Relaxed surfaces of SrSi (Immm)

Miller indices refer to the conventional cell with roughly a = 4.8 Å, b = 13.0 Å, c = 18.0 Å. A slab's termination, or an adsorbate's site, needn't be the most stable one. Unless it was free, the lattice is the bulk crystal's, which may come from another functional.

A (001) slab (12 Si and 12 Sr atoms), relaxed in r2SCAN:
24
Lattice="4.8198 0 0 0 12.8942 0 0 0 24.4163" pbc="T T F"
Sr 0 0 7.936
Sr 0 4.296 7.93
Sr 0 8.598 7.93
Si 2.41 2.149 8.722
Si 2.41 6.447 8.714
Si 2.41 10.745 8.722
Si 2.41 0 10.125
Si 2.41 4.301 10.119
Si 2.41 8.593 10.119
Sr 0 2.148 10.948
Sr 0 6.447 10.942
Sr 0 10.746 10.948
Sr 2.41 0 13.475
Sr 2.41 4.299 13.469
Sr 2.41 8.596 13.469
Si 0 2.146 14.298
Si 0 6.447 14.291
Si 0 10.749 14.298
Si 0 0 15.702
Si 0 4.298 15.694
Si 0 8.596 15.694
Sr 2.41 2.151 16.487
Sr 2.41 6.447 16.481
Sr 2.41 10.743 16.487

A (001) slab with Sr4 beyond the crystal's formula (10 Si and 14 Sr atoms, net moment 0.9 μB), relaxed in r2SCAN:
24
Lattice="4.8198 0 0 0 12.8942 0 0 0 24.4163" pbc="T T F"
Sr 2.41 6.447 7.548
Sr 0 3.653 7.779
Sr 0 9.241 7.779
Sr 0 0 8.045
Si 2.41 1.929 8.912
Si 2.41 10.965 8.912
Si 2.41 4.163 9.934
Si 2.41 8.731 9.934
Si 2.41 0 10.416
Sr 0 6.447 10.661
Sr 0 2.14 11.137
Sr 0 10.755 11.137
Sr 2.41 4.308 13.28
Sr 2.41 8.587 13.28
Sr 2.41 0 13.756
Si 0 6.447 14
Si 0 2.284 14.482
Si 0 10.61 14.482
Si 0 4.518 15.504
Si 0 8.376 15.504
Sr 2.41 6.447 16.371
Sr 2.41 2.794 16.637
Sr 2.41 10.1 16.637
Sr 0 0 16.868

A (132) slab (40 Si and 40 Sr atoms, net moment 1.5 μB), relaxed in r2SCAN+rVV10:
80
Lattice="11.3066 0 0 0.9495 16.2792 0 0 0 26.1122" pbc="T T F"
Si 9.261 6.12 7.905
Sr 10.248 9.398 7.868
Sr 3.314 13.659 8.04
Sr 6.708 8.226 8.119
Si 5.675 11.438 8.094
Si 1.525 0.5 8.184
Sr 10.418 2.958 8.186
Si 9.718 12.517 8.156
Si 5.543 1.408 8.329
Sr 1.037 6.301 8.26
Sr 7.162 14.435 8.536
Sr 3.085 3.293 8.746
Sr 6.762 4.349 8.77
Sr 11.1 15.217 8.868
Si 7.858 11.201 8.959
Si 3.67 0.195 9.109
Sr 3.086 9.737 9.088
Si 11.868 12.053 9.169
Si 7.686 1.165 9.308
Si 4.233 6.381 9.333
Si 8.238 9.628 10.724
Si 0.63 4.093 10.866
Si 4.709 14.923 10.917
Sr 9.48 6.536 10.97
Si 8.819 15.958 11.132
Si 4.587 4.925 11.175
Sr 5.738 11.792 11.24
Sr 1.349 0.889 11.296
Sr 9.378 12.786 11.3
Sr 11.396 9.804 11.395
Sr 5.273 1.69 11.601
Sr 2.114 6.884 11.797
Sr 9.145 2.515 11.94
Sr 5.715 7.895 11.878
Si 6.9 14.738 11.917
Si 2.692 3.723 12.015
Sr 1.973 13.194 12.016
Si 6.726 4.727 12.208
Si 10.877 15.595 12.23
Si 3.239 9.995 12.368
Si 7.231 13.253 13.744
Si 2.794 2.242 13.905
Si 10.898 7.654 13.883
Si 6.827 3.246 14.097
Sr 8.496 10.054 14.096
Sr 0.375 4.454 14.173
Si 3.569 8.511 14.195
Sr 4.754 15.353 14.234
Sr 7.405 0.085 14.315
Sr 4.247 5.279 14.512
Sr 10.38 13.445 14.717
Sr 8.17 6.08 14.816
Sr 1.091 10.462 14.812
Si 4.933 2.044 14.937
Sr 4.731 11.456 14.872
Si 1.65 7.29 14.98
Sr 0.04 0.433 15.142
Si 8.889 2.876 15.246
Si 5.76 8.326 15.195
Si 2.231 13.621 15.388
Si 5.287 0.588 16.779
Si 1.834 5.804 16.804
Si 9.907 11.195 16.944
Si 5.85 6.774 17.003
Sr 7.384 13.512 17.025
Sr 10.675 8.031 17.244
Si 2.611 12.048 17.153
Sr 2.758 2.62 17.342
Sr 6.435 3.676 17.366
Sr 3.307 8.814 17.577
Si 3.977 5.561 17.783
Sr 8.482 0.669 17.852
Sr 10.409 4.011 17.927
Si 7.995 6.469 17.928
Si 0.752 10.731 17.956
Si 4.794 11.811 18.018
Sr 3.762 15.022 17.993
Sr 7.155 9.59 18.073
Si 0.259 0.849 18.208
Sr 11.528 13.85 18.244

A (001) slab (20 Si and 20 Sr atoms, net moment 1.5 μB), relaxed in r2SCAN+rVV10:
40
Lattice="4.7972 0 0 0 12.8518 0 0 0 31.1476" pbc="T T F"
Sr 0 2.149 7.705
Sr 0 10.702 7.705
Sr 0 6.426 8.027
Si 2.399 0 8.536
Si 2.399 4.121 8.734
Si 2.399 8.73 8.734
Si 2.399 2.01 9.86
Si 2.399 10.842 9.86
Sr 0 0 11.07
Sr 0 3.764 11.08
Sr 2.399 6.426 11.073
Sr 0 9.088 11.08
Si 2.399 2.005 12.3
Si 2.399 10.847 12.3
Si 2.399 4.127 13.402
Si 2.399 8.725 13.402
Si 2.399 0 13.639
Sr 0 6.426 14.15
Sr 0 2.134 14.459
Sr 0 10.718 14.459
Sr 2.399 4.292 16.689
Sr 2.399 8.56 16.689
Sr 2.399 0 16.998
Si 0 6.426 17.509
Si 0 2.299 17.745
Si 0 10.553 17.745
Si 0 4.421 18.848
Si 0 8.431 18.848
Sr 0 0 20.075
Sr 2.399 2.662 20.067
Sr 2.399 6.426 20.078
Sr 2.399 10.19 20.067
Si 0 4.416 21.288
Si 0 8.436 21.288
Si 0 2.304 22.414
Si 0 10.547 22.414
Si 0 6.426 22.612
Sr 2.399 0 23.12
Sr 2.399 4.277 23.442
Sr 2.399 8.575 23.442

A (011) slab (20 Si and 20 Sr atoms, net moment 3.9 μB), relaxed in r2SCAN+rVV10:
40
Lattice="4.7972 0 0 0 22.0984 0 0 0 25.8549" pbc="T T F"
Sr 2.399 18.334 7.4
Si 0 3.883 8.302
Si 2.399 15.27 8.34
Sr 2.399 1.97 9.032
Sr 0 13.269 8.966
Sr 2.399 5.797 9.447
Sr 2.399 9.743 9.634
Sr 0 16.907 9.847
Sr 0 20.754 9.752
Si 0 3.712 10.572
Si 2.399 14.848 10.612
Si 0 7.865 10.862
Si 2.399 18.901 10.979
Si 2.399 12.608 11.386
Si 0 1.551 11.54
Si 0 5.7 11.908
Si 2.399 16.756 12.074
Sr 0 10.682 12.609
Sr 2.399 21.751 12.76
Sr 2.399 3.575 12.927
Sr 0 14.624 12.927
Sr 2.399 7.497 13.095
Sr 0 18.566 13.246
Si 2.399 12.493 13.781
Si 0 1.45 13.946
Si 0 5.599 14.315
Si 2.399 16.64 14.469
Si 2.399 10.348 14.876
Si 0 21.384 14.992
Si 2.399 14.401 15.243
Si 0 3.438 15.282
Sr 0 12.342 16.007
Sr 0 8.494 16.103
Sr 2.399 19.506 16.221
Sr 2.399 1.353 16.408
Sr 2.399 5.18 16.823
Sr 0 15.979 16.889
Si 2.399 13.979 17.515
Si 0 3.267 17.553
Sr 2.399 10.914 18.455

A (101) slab (30 Si and 30 Sr atoms, net moment 2.2 μB), relaxed in r2SCAN+rVV10 with the first 20 atoms held:
60
Lattice="11.3066 0 0 -4.0025 10.5744 0 0 0 28.5127" pbc="T T F"
Sr 10.289 0.703 12.335
Sr 1.115 3.79 12.335
Sr 4.154 8.19 12.335
Sr 5.077 4.303 13.127
Sr 2.882 0.603 13.206
Sr 7.76 7.665 13.206
Si 7.743 2.462 13.992
Si -1.03 5.723 14.054
Si 1.587 9.512 14.054
Si 7.671 0.079 14.337
Si 9.946 3.373 14.337
Sr 2.126 6.342 14.652
Si 0.583 2.03 14.968
Si 5.612 9.311 14.968
Si 2.664 3.172 15.251
Si 5.281 6.96 15.251
Si -3.491 10.221 15.313
Sr 5.371 1.505 16.099
Sr 7.798 5.018 16.099
Sr -0.826 8.38 16.178
Sr 1.958 3.311 7.647
Sr 4.9 7.571 7.647
Sr 11.183 0.086 7.879
Sr -2.492 6.949 8.501
Sr -0.077 10.445 8.501
Sr 6.11 3.589 8.621
Si 8.774 1.749 9.51
Si -0.025 5.011 9.522
Si 2.609 8.824 9.522
Si -0.383 2.69 9.682
Si 4.652 9.981 9.682
Sr 3.064 5.693 9.956
Si 1.587 1.344 10.263
Si 6.609 8.614 10.263
Si 3.679 2.479 10.494
Si 6.288 6.256 10.494
Si -2.474 9.518 10.634
Sr 6.352 0.795 11.489
Sr 8.809 4.352 11.489
Sr 0.185 7.682 11.496
Sr 9.234 1.431 16.913
Sr 0.121 4.585 16.986
Sr 3.059 8.838 16.986
Sr 1.859 1.306 17.786
Sr 6.74 8.374 17.786
Sr 4.006 5.042 17.911
Si 6.754 3.145 18.778
Si -2.055 6.452 18.798
Si 0.543 10.212 18.798
Si 6.693 0.715 18.928
Si 9.005 4.061 18.928
Si 10.688 0.427 19.727
Si -0.429 2.772 19.673
Si 1.668 3.766 19.729
Si 4.373 7.681 19.729
Si 4.56 9.994 19.673
Sr 1.195 6.984 19.929
Sr -2.023 9.207 20.506
Sr 4.352 2.157 20.691
Sr 6.828 5.74 20.691

A (100) slab (50 Si and 50 Sr atoms, net moment 4.1 μB), relaxed in r2SCAN+rVV10:
100
Lattice="12.8518 0 0 0 17.977 0 0 0 24.9943" pbc="T T F"
Sr 6.426 0 7.047
Sr 4.292 5.458 7.633
Sr 8.56 5.458 7.633
Sr 4.292 12.519 7.633
Sr 8.56 12.519 7.633
Si 2.022 1.192 7.683
Si 10.829 1.192 7.683
Sr 0 5.697 7.738
Sr 2.597 8.989 7.674
Sr 10.254 8.989 7.674
Sr 0 12.28 7.738
Si 2.022 16.785 7.683
Si 10.829 16.785 7.683
Si 4.068 2.271 7.896
Si 8.784 2.271 7.896
Si 0 2.387 7.881
Sr 6.426 8.989 7.875
Si 0 15.59 7.881
Si 4.068 15.706 7.896
Si 8.784 15.706 7.896
Sr 6.426 2.993 9.905
Sr 6.426 14.984 9.905
Si 6.426 6.352 10.042
Si 2.279 6.661 10.015
Si 10.572 6.661 10.015
Si 2.279 11.316 10.015
Si 10.572 11.316 10.015
Si 6.426 11.625 10.042
Sr 3.888 0 10.089
Sr 8.964 0 10.089
Sr 2.118 3.363 10.129
Sr 10.733 3.363 10.129
Si 4.427 7.727 10.05
Si 8.425 7.727 10.05
Sr 0 8.989 10.076
Si 4.427 10.25 10.05
Si 8.425 10.25 10.05
Sr 2.118 14.614 10.129
Sr 10.733 14.614 10.129
Sr 0 0 10.16
Sr 6.426 0 12.497
Si 2.031 1.198 12.497
Si 10.821 1.198 12.497
Si 4.124 2.316 12.497
Si 8.728 2.316 12.497
Si 0 2.461 12.497
Sr 4.317 5.587 12.497
Sr 8.534 5.587 12.497
Sr 0 5.918 12.497
Sr 2.713 8.989 12.497
Sr 6.426 8.989 12.497
Sr 10.139 8.989 12.497
Sr 0 12.059 12.497
Sr 4.317 12.39 12.497
Sr 8.534 12.39 12.497
Si 0 15.516 12.497
Si 4.124 15.661 12.497
Si 8.728 15.661 12.497
Si 2.031 16.779 12.497
Si 10.821 16.779 12.497
Sr 0 0 14.834
Sr 3.888 0 14.906
Sr 8.964 0 14.906
Sr 2.118 3.363 14.865
Sr 10.733 3.363 14.865
Si 4.427 7.727 14.944
Si 8.425 7.727 14.944
Sr 0 8.989 14.918
Si 4.427 10.25 14.944
Si 8.425 10.25 14.944
Sr 2.118 14.614 14.865
Sr 10.733 14.614 14.865
Si 6.426 6.352 14.952
Si 2.279 6.661 14.98
Si 10.572 6.661 14.98
Si 2.279 11.316 14.98
Si 10.572 11.316 14.98
Si 6.426 11.625 14.952
Sr 6.426 2.993 15.09
Sr 6.426 14.984 15.09
Si 4.068 2.271 17.098
Si 8.784 2.271 17.098
Si 0 2.387 17.114
Sr 6.426 8.989 17.12
Si 0 15.59 17.114
Si 4.068 15.706 17.098
Si 8.784 15.706 17.098
Si 2.022 1.192 17.311
Si 10.829 1.192 17.311
Sr 0 5.697 17.257
Sr 2.597 8.989 17.321
Sr 10.254 8.989 17.321
Sr 0 12.28 17.257
Si 2.022 16.785 17.311
Si 10.829 16.785 17.311
Sr 4.292 5.458 17.362
Sr 8.56 5.458 17.362
Sr 4.292 12.519 17.362
Sr 8.56 12.519 17.362
Sr 6.426 0 17.948

A (010) slab (20 Si and 20 Sr atoms, net moment 0.4 μB), relaxed in r2SCAN+rVV10 with the first 13 atoms held:
40
Lattice="4.7972 0 0 0 17.977 0 0 0 26.2502" pbc="T T F"
Sr 0 0 12.124
Si 2.399 2.563 12.124
Sr 2.399 5.916 12.124
Sr 0 8.989 12.124
Sr 2.399 12.061 12.124
Si 2.399 15.414 12.124
Si 2.399 1.222 14.126
Si 2.399 16.755 14.126
Sr 0 3.38 14.259
Sr 0 14.597 14.259
Si 0 6.665 14.427
Si 0 11.312 14.427
Sr 2.399 8.989 14.798
Sr 2.399 5.64 7.657
Si 0 7.784 7.676
Si 0 10.193 7.676
Sr 2.399 12.337 7.657
Sr 0 0 7.827
Si 2.399 2.311 8.121
Si 2.399 15.666 8.121
Sr 2.399 8.989 9.339
Si 0 6.636 9.806
Si 0 11.341 9.806
Sr 0 3.396 9.963
Sr 0 14.581 9.963
Si 2.399 1.205 10.135
Si 2.399 16.772 10.135
Sr 0 0 15.986
Si 2.399 2.256 16.333
Si 2.399 15.721 16.333
Sr 2.399 5.663 16.493
Sr 2.399 12.314 16.493
Si 0 7.768 16.56
Si 0 10.209 16.56
Sr 0 3.334 18.441
Sr 0 14.643 18.441
Si 0 6.61 18.551
Si 0 11.367 18.551
Sr 2.399 0 18.907
Sr 2.399 8.989 18.886

A (011) slab (10 Si and 10 Sr atoms, net moment 2 μB), relaxed in r2SCAN+rVV10 with the first 8 atoms held:
20
Lattice="4.7972 0 0 2.3986 11.0492 0 0 0 25.3329" pbc="T T F"
Si 4.797 7.863 10.924
Si 4.797 1.49 11.437
Si 4.797 5.733 12.01
Sr 4.797 10.634 12.698
Sr 2.399 3.575 12.927
Sr 2.399 7.566 13.156
Si 4.797 1.417 13.845
Si 4.797 5.66 14.418
Sr 4.797 7.16 7.313
Si 4.797 4.132 8.344
Sr 2.399 2.14 8.981
Sr 2.399 9.692 9.613
Sr 2.399 5.811 9.807
Si 4.797 3.749 10.625
Si 2.399 10.325 14.924
Si 4.797 3.422 15.245
Sr 4.797 8.469 16.177
Sr 2.399 1.307 16.327
Sr 2.399 5.088 16.823
Si 4.797 3.16 17.513

A (114) slab (40 Si and 40 Sr atoms, net moment 0.4 μB), relaxed in r2SCAN+rVV10:
80
Lattice="13.1857 0 0 -3.6452 13.2247 0 0 0 27.5658" pbc="T T F"
Sr -0.568 3.826 7.753
Sr 3.44 8.041 7.921
Si 2.318 5.232 8.022
Si 5.994 10.059 8.128
Si 0.529 6.718 8.319
Sr 6.977 13.18 8.457
Sr 1.624 0.146 8.617
Sr 3.258 11.611 8.721
Si 4.237 1.913 8.906
Si 8.185 6.657 8.967
Sr 5.273 4.926 9.093
Sr 9.069 9.743 9.09
Si 2.234 3.218 9.308
Si 6.352 8.066 9.3
Sr 0.078 9.663 9.621
Sr 7.145 1.849 9.868
Si 10.171 3.18 9.995
Si 0.746 13.075 10.142
Si 8.368 4.736 10.291
Sr 11.164 6.301 10.27
Si 4.716 7.615 10.966
Si 8.782 12.47 11.035
Sr 1.929 6.058 11.059
Si 2.911 9.174 11.159
Sr 5.937 10.572 11.244
Sr -0.131 2.579 11.593
Sr 3.99 2.524 12
Si 6.748 4.25 11.997
Si -2.29 9.084 11.997
Sr 9.681 0.789 12.119
Sr 7.838 7.385 12.248
Si 4.828 5.668 12.424
Si 8.989 10.492 12.353
Sr -1.463 12.263 12.414
Sr 2.623 12.197 12.648
Sr 9.713 4.229 13.164
Si -0.458 5.598 13.213
Si 6.997 2.255 13.259
Si 10.938 7.146 13.426
Sr 0.619 8.695 13.526
Sr 4.521 8.537 14.04
Si 7.387 10.086 14.14
Si 1.787 1.753 14.307
Si 5.598 11.634 14.353
Sr 8.612 13.003 14.402
Sr 2.516 5.035 14.918
Si 0.312 11.564 15.142
Sr 6.602 4.969 15.151
Si 9.336 6.74 15.213
Sr -2.699 9.847 15.317
Sr 12.29 3.219 15.447
Sr 4.794 1.484 15.566
Si 7.429 8.148 15.568
Si -1.608 12.982 15.568
Sr 8.916 1.429 15.973
Sr -0.797 6.66 16.322
Si 2.229 8.058 16.407
Si 9.543 4.762 16.531
Sr 3.21 11.174 16.507
Si 0.423 9.617 16.6
Sr 7.162 10.931 17.296
Si -3.228 12.496 17.275
Si 4.393 4.157 17.424
Si 11.8 0.827 17.571
Sr 1.64 2.158 17.697
Sr 5.061 7.569 17.945
Si 6.551 0.79 18.258
Si -1.213 9.166 18.266
Sr 9.257 7.489 18.476
Sr -0.134 12.306 18.473
Si 10.14 10.576 18.599
Si 4.548 2.095 18.66
Sr 1.882 5.621 18.844
Sr 7.161 3.861 18.949
Sr 11.348 4.052 19.109
Si 4.61 10.514 19.247
Si -0.855 7.173 19.438
Si 2.822 12 19.544
Sr 1.7 9.192 19.645
Sr 9.353 0.181 19.813

A (013) slab (20 Si and 20 Sr atoms, net moment 1.1 μB), relaxed in r2SCAN+rVV10 with the first 15 atoms held:
40
Lattice="4.7972 0 0 2.3986 21.2702 0 0 0 28.7609" pbc="T T F"
Si 2.399 0.668 12.028
Sr 2.399 6.078 13.131
Si 4.797 8.327 13.248
Sr 2.399 13.818 13.251
Si 4.797 15.922 13.619
Sr 2.399 20.582 13.826
Si 4.797 18.302 13.988
Sr 4.797 11.395 14.38
Si 4.797 4.488 14.773
Sr 2.399 2.209 14.935
Si 4.797 6.869 15.142
Sr 2.399 8.972 15.51
Si 4.797 14.464 15.513
Sr 2.399 16.713 15.63
Si 4.797 0.852 16.733
Sr 2.399 17.703 7.644
Si 4.797 19.776 7.86
Si 4.797 16.155 9.43
Sr 2.399 13.855 9.535
Si 4.797 18.501 9.751
Sr 2.399 20.859 9.798
Si 4.797 12.47 11.292
Si 4.797 14.858 11.437
Sr 2.399 10.083 11.641
Sr 2.399 17.21 11.69
Sr 4.797 2.894 11.846
Si 4.797 19.541 11.912
Si 4.797 3.256 16.813
Sr 4.797 19.905 16.994
Sr 2.399 5.588 17.074
Sr 2.399 12.701 17.128
Si 4.797 7.915 17.348
Si 4.797 10.304 17.487
Sr 2.399 2.086 18.703
Si 4.797 4.274 18.975
Sr 2.399 8.922 19.247
Si 4.797 6.622 19.371
Sr 2.399 20.979 20.268
Si 4.797 2.866 20.811
Sr 2.399 4.955 21.083

A (015) slab (30 Si and 30 Sr atoms, net moment 1.7 μB), relaxed in r2SCAN+rVV10 with the first 35 atoms held:
60
Lattice="4.7972 0 0 2.3986 33.3631 0 0 0 29.9842" pbc="T T F"
Si 4.797 28.087 12.168
Sr 2.399 10.487 12.313
Si 4.797 12.763 12.524
Sr 2.399 22.216 12.541
Si 4.797 30.427 12.656
Sr 2.399 32.846 12.758
Si 4.797 24.232 13.246
Si 4.797 15.051 13.276
Sr 4.797 19.641 13.261
Sr 2.399 6.437 13.764
Si 4.797 8.856 13.866
Sr 2.399 17.067 13.981
Si 4.797 26.52 13.998
Sr 2.399 28.796 14.209
Si 4.797 11.196 14.354
Sr 2.399 2.222 14.625
Si 4.797 22.485 14.878
Sr 2.399 13.453 14.992
Si 4.797 4.422 15.106
Sr 2.399 24.685 15.359
Si 4.797 15.71 15.63
Sr 4.797 31.474 15.775
Si 4.797 0.386 15.986
Sr 2.399 9.84 16.003
Si 4.797 18.05 16.118
Sr 2.399 20.469 16.22
Si 4.797 2.675 16.738
Sr 4.797 7.265 16.723
Si 4.797 11.855 16.709
Sr 4.797 27.424 17.227
Si 2.399 29.843 17.328
Sr 2.399 4.69 17.444
Si 4.797 14.144 17.46
Sr 2.399 16.419 17.672
Si 2.399 32.183 17.817
Sr 2.399 26.977 7.655
Si 4.797 28.984 8.208
Sr 2.399 22.866 8.881
Si 4.797 25.152 9.154
Si 4.797 27.414 9.861
Sr 2.399 18.815 10.341
Sr 2.399 29.744 10.303
Si 4.797 21.208 10.389
Si 4.797 23.541 10.919
Sr 2.399 14.611 11.166
Si 4.797 16.785 11.624
Sr 2.399 25.818 11.556
Sr 2.399 1.087 18.436
Si 4.797 10.119 18.361
Sr 2.399 12.292 18.819
Si 4.797 3.338 19.085
Sr 4.797 30.702 19.461
Si 4.797 5.675 19.609
Sr 2.399 8.079 19.65
Si 2.399 32.839 20.107
Sr 2.399 28.115 20.613
Si 4.797 1.73 20.871
Sr 2.399 4.021 21.123
Si 2.399 31.141 21.677
Sr 4.797 33.159 22.289

A (110) slab (30 Si and 30 Sr atoms, net moment 0.4 μB), relaxed in r2SCAN+rVV10 with the first 22 atoms held:
60
Lattice="11.3066 0 0 -2.9848 10.9055 0 0 0 28.8828" pbc="T T F"
Sr 3.143 4.119 12.194
Sr 7.304 9.572 12.194
Sr 8.815 2.306 12.941
Sr -0.103 9.111 12.941
Si 6.299 4.425 12.999
Si 2.605 7.243 12.999
Sr 1.115 1.461 13.506
Si 6.629 6.673 13.741
Si 4.686 8.156 13.741
Sr 5.077 1.588 14.441
Sr 0.192 5.316 14.441
Si 8.833 7.35 14.441
Si 4.758 10.46 14.441
Si 9.946 0.232 15.141
Si -2.402 9.654 15.141
Sr 4.154 5.443 15.376
Si 10.277 2.48 15.883
Sr 7.76 4.598 15.942
Sr 2.387 8.699 15.942
Si -0.321 10.567 15.883
Sr 2.126 2.785 16.689
Sr 6.286 8.238 16.689
Sr 8.166 10.701 7.895
Sr 9.75 3.676 8.442
Sr 0.971 10.375 8.442
Si 7.396 5.688 8.803
Si 3.533 8.635 8.803
Sr 2.153 2.821 8.94
Si 7.605 7.928 9.273
Si 5.639 9.428 9.273
Si 8.807 0.838 9.927
Sr 6.162 2.999 9.918
Sr 1.266 6.735 9.918
Si -1.517 8.715 9.927
Si 1.598 0.113 10.641
Si -0.313 1.571 10.641
Sr 5.08 6.657 10.755
Si 3.682 1.033 11.317
Si 0.025 3.824 11.317
Sr 8.849 5.947 11.534
Sr 3.4 10.105 11.534
Sr 7.743 0.949 17.385
Sr -1.129 7.719 17.385
Si 5.257 3.099 17.596
Si 1.601 5.889 17.596
Sr 0.14 0.184 18.02
Si 5.6 5.368 18.225
Si 3.699 6.818 18.225
Sr 3.994 0.201 18.985
Sr -0.861 3.905 18.985
Si 7.772 6.034 18.964
Si 3.768 9.09 18.964
Si 7.872 8.337 19.632
Si 5.963 9.794 19.632
Sr 3.155 4.134 19.92
Si 9.188 1.183 20.144
Si -1.285 9.175 20.144
Sr 6.851 3.28 20.449
Sr 1.355 7.474 20.449
Sr 8.205 10.753 21.907

A (110) slab (30 Si and 30 Sr atoms, net moment 1.3 μB), relaxed in r2SCAN+rVV10 with the first 20 atoms held:
60
Lattice="11.3066 0 0 -2.9848 10.9055 0 0 0 28.1364" pbc="T T F"
Sr 8.815 2.306 12.194
Sr -0.103 9.111 12.194
Si 6.299 4.425 12.253
Si 2.605 7.243 12.253
Sr 1.115 1.461 12.76
Si 6.629 6.673 12.995
Si 4.686 8.156 12.995
Sr 5.077 1.588 13.695
Sr 0.192 5.316 13.695
Si 8.833 7.35 13.695
Si 4.758 10.46 13.695
Si 9.946 0.232 14.395
Si -2.402 9.654 14.395
Sr 4.154 5.443 14.63
Si 10.277 2.48 15.137
Si -0.321 10.567 15.137
Sr 7.76 4.598 15.196
Sr 2.387 8.699 15.196
Sr 2.126 2.785 15.942
Sr 6.286 8.238 15.942
Sr 9.711 3.609 7.708
Sr 0.918 10.319 7.708
Si 7.424 5.723 8.072
Si 3.56 8.671 8.072
Sr 2.131 2.792 8.224
Si 7.642 7.974 8.491
Si 5.674 9.476 8.491
Sr 6.137 2.994 9.145
Sr 1.268 6.709 9.145
Si 8.816 0.836 9.212
Si -1.521 8.724 9.212
Si 1.569 0.097 9.916
Si -0.32 1.539 9.916
Sr 5.093 6.674 9.965
Si 3.659 1.026 10.561
Si 0.023 3.8 10.561
Sr 8.86 5.949 10.792
Sr 3.399 10.116 10.792
Sr 3.13 4.102 11.469
Sr 7.317 9.588 11.465
Sr 7.757 0.957 16.643
Sr -1.125 7.734 16.643
Si 5.259 3.068 16.842
Si 1.571 5.883 16.842
Sr 0.14 0.184 17.226
Si 5.589 5.329 17.518
Si 3.664 6.798 17.518
Sr 3.993 0.182 18.213
Sr -0.879 3.899 18.213
Si 7.776 6.054 18.233
Si 3.786 9.098 18.233
Si 7.915 8.388 18.863
Si 6 9.849 18.863
Sr 3.131 4.103 19.21
Si 9.245 1.211 19.4
Si -1.273 9.237 19.4
Sr 6.824 3.212 19.724
Sr 1.297 7.43 19.724
Sr 5.401 7.078 20.234
Sr 0.546 0.716 20.917
